Relaxed crystal structures

Sc7Al (P-6m2), relaxed in r2SCAN:
{"group": "P-6m2", "cell": {"a": 6.487, "c": 5.165}, "sites": [["Al", "1a", 0, 0, 0], ["Sc", "3j", 0.5023, 0.4977, 0], ["Sc", "3k", 0.1624, 0.8376, 0.5], ["Sc", "1f", "2/3", "1/3", 0.5]]}

ScAlO3 (Pbcn), relaxed in r2SCAN:
{"group": "Pbcn", "cell": {"a": 9.656, "b": 8.86, "c": 5.665}, "sites": [["Sc", "4c", 0, 0.099, 0.75], ["Sc", "4c", 0, 0.277, 0.25], ["Al", "8d", 0.2939, 0.0856, 0.0581], ["O", "8d", 0.1112, 0.0981, 0.0797], ["O", "8d", 0.3879, 0.2535, 0.0694], ["O", "8d", 0.3492, 0.9539, 0.2665]]}

ScAlO3 (P21/c), relaxed in r2SCAN:
{"group": "P2_1/c", "cell": {"a": 9.932, "b": 8.955, "c": 5.472, "beta": 107.62}, "sites": [["Sc", "4e", 0.2539, 0.6513, 0.2072], ["Sc", "4e", 0.2599, 0.0282, 0.2057], ["Al", "4e", 0.0453, 0.3364, 0.3007], ["Al", "4e", 0.5582, 0.835, 0.2122], ["O", "4e", 0.8583, 0.3436, 0.1881], ["O", "4e", 0.1334, 0.5073, 0.3221], ["O", "4e", 0.1098, 0.2971, 0.6322], ["O", "4e", 0.37, 0.842, 0.1071], ["O", "4e", 0.6383, 0.9848, 0.4064], ["O", "4e", 0.6058, 0.6786, 0.423]]}

Sc2O (Pn-3m), relaxed in r2SCAN:
{"group": "Pn-3m", "origin": 1, "cell": {"a": 4.809}, "sites": [["O", "2a", 0, 0, 0], ["Sc", "4b", 0.25, 0.25, 0.25]]}

ScAlO3 (Pbca), relaxed in r2SCAN:
{"group": "Pbca", "cell": {"a": 18.876, "b": 8.971, "c": 5.479}, "sites": [["Sc", "8c", 0.377, 0.652, 0.8427], ["Sc", "8c", 0.3791, 0.4714, 0.3369], ["Al", "8c", 0.2726, 0.3378, 0.0351], ["Al", "8c", 0.4708, 0.335, 0.8188], ["O", "8c", 0.1791, 0.3451, 0.0107], ["O", "8c", 0.3161, 0.5097, 0.0247], ["O", "8c", 0.3043, 0.2049, 0.8313], ["O", "8c", 0.5652, 0.3425, 0.8203], ["O", "8c", 0.4302, 0.4843, 0.6697], ["O", "8c", 0.4471, 0.1786, 0.6341]]}

Sc8O (P-3m1), relaxed in r2SCAN:
{"group": "P-3m1", "cell": {"a": 6.532, "c": 5.314}, "sites": [["O", "1a", 0, 0, 0], ["Sc", "6i", 0.1628, 0.3256, 0.2424], ["Sc", "2d", "1/3", "2/3", 0.7291]]}

ScAl3O6 (Pbcn), relaxed in r2SCAN:
{"group": "Pbcn", "cell": {"a": 9.581, "b": 8.564, "c": 5.348}, "sites": [["Al", "4c", 0, 0.0944, 0.75], ["Sc", "4c", 0, 0.275, 0.25], ["Al", "8d", 0.2899, 0.0928, 0.0667], ["O", "8d", 0.1037, 0.0848, 0.0704], ["O", "8d", 0.3877, 0.2641, 0.0915], ["O", "8d", 0.3499, 0.9479, 0.2647]]}

ScAlO3 (Pbcn), relaxed in PBEsol:
{"group": "Pbcn", "cell": {"a": 9.661, "b": 8.842, "c": 5.655}, "sites": [["Sc", "4c", 0, 0.0989, 0.75], ["Sc", "4c", 0, 0.276, 0.25], ["Al", "8d", 0.2936, 0.0858, 0.0568], ["O", "8d", 0.1103, 0.098, 0.0795], ["O", "8d", 0.3883, 0.2544, 0.0692], ["O", "8d", 0.3497, 0.952, 0.2636]]}

Al2O3 (C2/m), relaxed in r2SCAN:
{"group": "C2/m", "cell": {"a": 11.808, "b": 2.91, "c": 5.62, "beta": 104.06}, "sites": [["Al", "4i", 0.0904, 0, 0.7957], ["Al", "4i", 0.342, 0, 0.6828], ["O", "4i", 0.1606, 0, 0.1089], ["O", "4i", 0.4951, 0, 0.2573], ["O", "4i", 0.8265, 0, 0.433]]}

Al2O3 (C2/m), relaxed in r2SCAN:
{"group": "C2/m", "cell": {"a": 19.154, "b": 2.967, "c": 11.302, "beta": 125.17}, "sites": [["Al", "2a", 0, 0, 0], ["Al", "2c", 0, 0, 0.5], ["Al", "4i", 0.6522, 0, 0.2455], ["Al", "4i", 0.509, 0, 0.2695], ["Al", "4i", 0.6694, 0, 0.5601], ["O", "4i", 0.6264, 0, 0.3736], ["O", "4i", 0.1225, 0, 0.1483], ["O", "4i", 0.493, 0, 0.1009], ["O", "4i", 0.9792, 0, 0.3105], ["O", "4i", 0.577, 0, 0.5525], ["O", "4i", 0.2318, 0, 0.6376]]}

ScAl3O6 (C2/m), relaxed in r2SCAN:
{"group": "C2/m", "cell": {"a": 19.75, "b": 3.064, "c": 12.024, "beta": 125.92}, "sites": [["Sc", "2a", 0, 0, 0], ["Sc", "2c", 0, 0, 0.5], ["Al", "4i", 0.6584, 0, 0.2632], ["Al", "4i", 0.5081, 0, 0.2643], ["Al", "4i", 0.6691, 0, 0.5471], ["O", "4i", 0.6228, 0, 0.3691], ["O", "4i", 0.1325, 0, 0.1767], ["O", "4i", 0.4892, 0, 0.1031], ["O", "4i", 0.9813, 0, 0.3026], ["O", "4i", 0.5845, 0, 0.5539], ["O", "4i", 0.2288, 0, 0.6148]]}

Al2O3 (P-3m1), relaxed in r2SCAN:
{"group": "P-3m1", "cell": {"a": 5.619, "c": 20.407}, "sites": [["Al", "2d", "1/3", "2/3", 0.0312], ["Al", "6i", 0.8374, 0.1626, 0.1062], ["Al", "2d", "1/3", "2/3", 0.1937], ["Al", "2d", "2/3", "1/3", 0.2229], ["Al", "2c", 0, 0, 0.2535], ["Al", "6i", 0.4984, 0.5016, 0.3411], ["Al", "2c", 0, 0, 0.4182], ["O", "2d", "2/3", "1/3", 0.0581], ["O", "6i", 0.1654, 0.8346, 0.062], ["O", "2c", 0, 0, 0.1607], ["O", "6i", 0.5118, 0.4882, 0.1628], ["O", "2d", "1/3", "2/3", 0.2803], ["O", "6i", 0.8228, 0.1772, 0.2734], ["O", "2d", "2/3", "1/3", 0.3757], ["O", "6i", 0.1649, 0.8351, 0.3785], ["O", "1b", 0, 0, 0.5]]}
